Relaxed structures from a DFT study of the aqueous equilibrium [Cu(H2O)4]⁺ + C5H5N ⇌ [Cu(C5H5N)(H2O)2]⁺ + 2 H2O; ligand, in any protonation state: pyridine

They can include metastable forms and fragments. Learned potentials proposed many of the starting structures.

A dissolved species (5 C, 1 Cu, 7 H, 1 N and 1 O atoms, charge +1, singlet), relaxed in B3LYP-D4 in a continuum of water:
15
pbc="F F F"
Cu -0.7 -1.729 1.007
C -0.607 0.242 -1.028
C -0.156 1.376 -1.696
C 0.894 2.113 -1.145
C 1.459 1.687 0.059
C 0.961 0.54 0.669
N -0.057 -0.171 0.135
H -1.428 -0.36 -1.424
H -0.628 1.669 -2.635
H 1.268 3.008 -1.647
H 2.281 2.231 0.528
H 1.379 0.17 1.607
O -1.317 -3.292 1.937
H -2.276 -3.339 2.096
H -1.074 -4.145 1.537

A dissolved species (5 C, 1 Cu, 9 H, 1 N and 2 O atoms, charge +1, singlet), relaxed in B3LYP-D4 in a continuum of water:
18
pbc="F F F"
Cu -0.962 -1.174 0.724
C 0.349 0.593 -1.088
C 1.191 1.617 -1.514
C 1.916 2.335 -0.561
C 1.77 2.002 0.788
C 0.907 0.966 1.136
N 0.207 0.27 0.215
H -0.233 0.01 -1.804
H 1.271 1.84 -2.579
H 2.585 3.144 -0.864
H 2.315 2.534 1.569
H 0.766 0.679 2.18
O -1.321 -2.548 -1.06
O -2.067 -2.376 1.854
H -1.216 -2.115 -1.922
H -2.212 -2.931 -1.082
H -2.762 -2.864 1.381
H -2.503 -1.98 2.626

A dissolved species (5 C, 1 Cu, 11 H, 1 N and 3 O atoms, charge +1, singlet), relaxed in B3LYP-D4 in a continuum of water:
21
pbc="F F F"
Cu -0.619 0.632 0.968
C 0.641 0.579 -1.642
C 1.217 0.026 -2.784
C 1.291 -1.364 -2.899
C 0.784 -2.15 -1.861
C 0.224 -1.521 -0.751
N 0.151 -0.178 -0.638
H 0.566 1.661 -1.52
H 1.598 0.683 -3.567
H 1.737 -1.828 -3.782
H 0.818 -3.24 -1.902
H -0.182 -2.104 0.078
O 0.419 2.017 2.333
O -2.471 1.607 1.434
O -0.998 -0.929 2.591
H 1.337 2.19 2.073
H 0.484 1.65 3.23
H -2.348 2.545 1.655
H -3.116 1.607 0.71
H -1.355 -0.525 3.397
H -0.177 -1.358 2.878

A dissolved species (5 C, 1 Cu, 11 H, 1 N and 3 O atoms, charge +1, singlet), relaxed in B3LYP-D4 in a continuum of water:
21
pbc="F F F"
Cu -0.275 1.156 -0.545
C -0.153 -1.705 -0.229
C 0.264 -2.937 0.269
C 1.278 -2.969 1.23
C 1.836 -1.762 1.655
C 1.364 -0.571 1.109
N 0.385 -0.537 0.181
H -0.943 -1.641 -0.98
H -0.204 -3.852 -0.096
H 1.628 -3.92 1.639
H 2.63 -1.734 2.403
H 1.778 0.391 1.418
O -1.085 2.801 0.696
O 0.414 2.572 -1.991
O -2.227 0.881 -1.693
H -0.991 2.635 1.647
H -2.04 2.91 0.56
H 0.481 3.469 -1.624
H 1.296 2.385 -2.35
H -2.451 1.679 -2.198
H -2.985 0.748 -1.101

A dissolved species with 12 outer waters (5 C, 1 Cu, 33 H, 1 N and 14 O atoms, charge +1, singlet), relaxed in B3LYP-D4 in a continuum of water:
54
pbc="F F F"
Cu -0.577 1.185 0.095
C 1.888 2.376 -0.645
C 2.916 3.313 -0.68
C 2.776 4.497 0.048
C 1.607 4.698 0.785
C 0.624 3.712 0.773
N 0.76 2.568 0.07
H 1.962 1.441 -1.2
H 3.809 3.109 -1.273
H 3.566 5.251 0.041
H 1.451 5.607 1.368
H -0.3 3.831 1.341
O -0.017 -0.188 -1.701
O -1.977 -0.065 0.606
H 0.196 0.306 -2.533
H -0.815 -0.734 -1.864
H -2.285 -0.665 -0.122
H -2.736 0.128 1.236
O -2.645 -1.56 4.121
H -1.838 -1.699 3.569
H -3.098 -2.417 4.127
O -1.497 -4.147 -0.767
H -2.108 -4.594 -0.162
H -0.695 -3.947 -0.223
O -6.362 -0.422 1.572
H -6.436 -0.358 0.606
H -6.573 -1.349 1.768
O -0.475 -1.569 2.418
H -0.111 -2.35 1.941
H -0.989 -1.083 1.733
O 0.693 -3.453 0.728
H 1.258 -2.756 0.302
H 1.301 -4.148 1.022
O 3.431 1.287 -3.683
H 3.862 0.932 -4.475
H 3.733 0.701 -2.942
O 4.229 -0.262 -1.572
H 4.802 -0.997 -1.837
H 3.456 -0.687 -1.119
O 1.882 -0.116 2.183
H 1.02 -0.554 2.38
H 1.682 0.832 2.153
O 0.707 1.277 -3.864
H 1.699 1.268 -3.84
H 0.471 0.879 -4.715
O -3.818 0.321 2.434
H -4.712 0.027 2.144
H -3.507 -0.358 3.079
O 2.033 -1.305 -0.307
H 1.296 -0.913 -0.84
H 2.026 -0.802 0.544
O -2.34 -1.69 -1.496
H -2.105 -2.628 -1.258
H -3.118 -1.736 -2.071

A dissolved species with 12 outer waters (5 C, 1 Cu, 35 H, 1 N and 15 O atoms, charge +1, singlet), relaxed in B3LYP-D4 in a continuum of water:
57
pbc="F F F"
Cu 0.092 0.952 -0.724
C 1.866 -0.232 -2.706
C 2.244 -1.049 -3.77
C 1.254 -1.72 -4.492
C -0.081 -1.541 -4.122
C -0.375 -0.705 -3.047
N 0.578 -0.062 -2.344
H 2.613 0.306 -2.12
H 3.301 -1.153 -4.021
H 1.519 -2.369 -5.33
H -0.892 -2.04 -4.655
H -1.407 -0.543 -2.732
O 1.186 2.397 0.389
O -1.914 1.787 -0.411
O -0.269 -0.555 0.933
H 2.152 2.198 0.265
H 1.007 2.299 1.356
H -2.006 2.697 -0.792
H -2.583 1.212 -0.865
H -0.965 -0.145 1.486
H 0.516 -0.61 1.528
O -3.707 0.143 -1.608
H -3.488 -0.823 -1.543
H -4.589 0.23 -1.219
O -3.078 -2.518 -1.526
H -3.775 -3.043 -1.105
H -2.25 -2.726 -1.016
O 0.582 4.835 -0.67
H 0.688 5.514 0.013
H 0.829 3.982 -0.23
O 0.562 -2.628 4.138
H -0.134 -2.348 4.751
H 0.109 -3.225 3.499
O 1.758 -0.556 2.799
H 1.402 0.314 3.085
H 1.334 -1.254 3.356
O -1.966 1.247 2.216
H -2.839 1.259 2.634
H -2.085 1.573 1.285
O -0.748 -2.965 -0.21
H -0.773 -3.548 0.577
H -0.567 -2.072 0.176
O -1.978 4.301 -1.432
H -2.592 4.891 -0.969
H -1.073 4.589 -1.146
O 3.392 -0.89 0.634
H 4.181 -1.382 0.906
H 2.838 -0.817 1.447
O 3.745 1.709 -0.073
H 4.395 2.118 0.518
H 3.715 0.753 0.19
O 0.542 1.936 3.024
H -0.421 1.764 2.884
H 0.599 2.639 3.689
O -0.675 -4.351 2.275
H -0.2 -5.197 2.252
H -1.569 -4.583 2.576

A dissolved species with 12 outer waters (5 C, 29 H, 1 N and 12 O atoms, singlet), relaxed in B3LYP-D4 in a continuum of water:
47
pbc="F F F"
C 2.778 3.44 -0.187
C 3.538 4.078 -1.169
C 3.86 3.37 -2.33
C 3.414 2.053 -2.463
C 2.663 1.495 -1.426
N 2.35 2.176 -0.313
H 2.498 3.962 0.733
H 3.866 5.11 -1.024
H 4.45 3.84 -3.122
H 3.64 1.462 -3.353
H 2.289 0.469 -1.493
O -0.005 -1.538 0.254
H 0.53 -1.692 -0.562
H 0.235 -0.633 0.587
O 0.784 0.745 3.909
H 0.201 -0.029 4.115
H 0.418 1.479 4.426
O -0.78 -1.46 4.4
H -0.735 -2.088 3.637
H -1.717 -1.223 4.473
O -3.15 -4.135 1.68
H -2.244 -3.808 1.907
H -3.6 -4.239 2.532
O 0.446 0.959 1.182
H 1.211 1.43 0.732
H 0.605 0.968 2.155
O -2.374 -0.889 -0.994
H -3.139 -1.425 -0.674
H -1.588 -1.211 -0.489
O -4.446 -2.441 -0.041
H -4.009 -3.04 0.617
H -5.072 -1.913 0.477
O -0.633 -3.181 2.254
H -0.322 -2.631 1.483
H 0.035 -3.874 2.374
O -0.878 -0.479 -3.315
H -1.525 -0.682 -2.602
H -0.703 0.484 -3.202
O -1.726 1.743 -0.321
H -2.1 0.861 -0.546
H -0.991 1.529 0.302
O 1.238 -1.81 -2.196
H 1.234 -2.713 -2.549
H 0.508 -1.341 -2.679
O -0.532 2.235 -2.744
H -0.92 2.132 -1.836
H 0.4 2.455 -2.597

A dissolved species (5 C, 1 Cu, 9 H, 1 N and 2 O atoms, charge +1, singlet), relaxed in B3LYP-D4 in a continuum of water:
18
pbc="F F F"
Cu -1.052 0.786 -1.04
C 1.237 -0.16 0.377
C 1.965 -0.868 1.329
C 1.28 -1.679 2.237
C -0.112 -1.751 2.158
C -0.77 -1.014 1.177
N -0.109 -0.229 0.3
H 1.738 0.483 -0.349
H 3.052 -0.78 1.351
H 1.824 -2.247 2.996
H -0.691 -2.371 2.844
H -1.857 -1.045 1.084
O 0.32 2.283 -2.058
O -2.575 1.47 -2.122
H 1.262 2.059 -2.006
H -3.313 0.859 -2.279
H -2.341 1.828 -2.994
H 0.142 2.379 -3.008

A dissolved species (5 C, 1 Cu, 11 H, 1 N and 3 O atoms, charge +1, singlet), relaxed in B3LYP-D4 in a continuum of water:
21
pbc="F F F"
Cu -0.856 0.896 -0.537
C 1.763 -0.345 -0.408
C 2.774 -1.172 0.077
C 2.535 -1.928 1.226
C 1.288 -1.827 1.848
C 0.33 -0.977 1.3
N 0.558 -0.245 0.19
H 1.916 0.261 -1.304
H 3.731 -1.216 -0.445
H 3.307 -2.586 1.631
H 1.052 -2.396 2.748
H -0.656 -0.874 1.76
O -2.885 0.481 0.426
O -1.731 0.7 -2.555
O -1.244 2.997 -0.584
H -3.151 1.221 0.995
H -2.842 -0.28 1.026
H -2.65 0.391 -2.508
H -1.28 0.041 -3.106
H -0.5 3.551 -0.301
H -1.459 3.307 -1.479

A dissolved species with 12 outer waters (5 C, 1 Cu, 35 H, 1 N and 15 O atoms, charge +1, singlet), relaxed in B3LYP-D4 in a continuum of water:
57
pbc="F F F"
Cu 0.839 -0.786 -0.414
C 3.718 -0.47 -0.426
C 5.033 -0.668 -0.011
C 5.318 -1.732 0.848
C 4.27 -2.563 1.253
C 2.983 -2.298 0.792
N 2.705 -1.265 -0.03
H 3.459 0.355 -1.092
H 5.816 0.008 -0.359
H 6.338 -1.912 1.193
H 4.441 -3.41 1.92
H 2.14 -2.925 1.089
O -0.089 -0.884 1.689
O -0.762 -1.265 -1.618
O 0.536 1.436 -0.633
H -0.939 -0.393 1.765
H -0.314 -1.845 1.741
H -1.615 -0.894 -1.259
H -0.899 -2.241 -1.594
H 1.345 1.866 -0.253
H 0.507 1.6 -1.593
O -2.986 1.787 -2.567
H -2.092 1.547 -2.919
H -3.584 1.767 -3.33
O -3.03 4.005 -0.953
H -3.026 3.268 -1.612
H -2.674 4.772 -1.427
O -1.467 -3.841 -1.043
H -2.435 -3.618 -1.044
H -1.374 -4.66 -1.553
O -0.459 0.972 -3.25
H -0.188 0.896 -4.178
H -0.49 0.054 -2.902
O -4.003 -2.887 -0.903
H -3.785 -1.923 -0.891
H -4.568 -3.011 -1.68
O -3.112 -0.293 -0.74
H -2.964 0.071 0.166
H -3.202 0.476 -1.349
O -2.395 0.639 1.727
H -2.973 0.747 2.497
H -2.047 1.545 1.503
O 2.508 2.47 0.891
H 2.419 1.75 1.559
H 1.987 3.217 1.267
O 0.773 4.464 1.815
H -0.032 3.967 1.526
H 0.708 4.513 2.78
O -1.259 2.898 0.823
H -0.656 2.379 0.234
H -1.886 3.357 0.21
O -0.581 -3.574 1.568
H -0.904 -3.737 0.65
H -1.276 -3.925 2.145
O 2.078 0.447 2.763
H 1.323 -0.083 2.414
H 2.823 -0.172 2.793

A dissolved species with 12 outer waters (5 C, 1 Cu, 31 H, 1 N and 13 O atoms, charge +1, singlet), relaxed in B3LYP-D4 in a continuum of water:
51
pbc="F F F"
Cu -0.576 -1.192 2.218
C -0.93 -1.504 5.013
C -0.951 -2.163 6.238
C -0.613 -3.517 6.284
C -0.266 -4.166 5.097
C -0.266 -3.443 3.908
N -0.593 -2.133 3.866
H -1.188 -0.446 4.936
H -1.229 -1.614 7.139
H -0.621 -4.06 7.231
H 0.005 -5.223 5.083
H 0 -3.913 2.96
O -0.534 -0.292 0.56
H -1.431 -0.086 0.132
H -0.004 0.557 0.54
O 1.445 1.335 -2.291
H 1.313 1.662 -1.373
H 2.417 1.378 -2.476
O -2.188 3.722 -3.228
H -2.888 3.836 -3.889
H -1.636 2.962 -3.559
O 4.938 -1.112 -1.837
H 4.169 -1.739 -1.81
H 5.223 -1.027 -0.914
O 4.108 1.282 -2.875
H 4.441 0.438 -2.477
H 4.636 1.982 -2.461
O -0.665 1.645 -4.041
H -1.151 0.817 -3.833
H 0.128 1.604 -3.456
O -0.988 3.883 0.782
H -1.771 3.573 0.261
H -1.285 3.894 1.705
O 0.575 -1.221 -1.873
H 0.947 -0.327 -2.09
H 0.237 -1.098 -0.96
O 2.797 -2.816 -1.881
H 1.966 -2.277 -1.843
H 2.762 -3.392 -1.102
O -2.786 0.188 -0.657
H -2.578 -0.128 -1.566
H -2.904 1.165 -0.734
O -1.83 -0.735 -3.101
H -0.972 -1.067 -2.734
H -2.196 -1.458 -3.633
O -3.018 2.936 -0.794
H -2.781 3.248 -1.711
H -3.907 3.279 -0.62
O 0.849 1.97 0.351
H 0.21 2.711 0.541
H 1.583 2.083 0.974
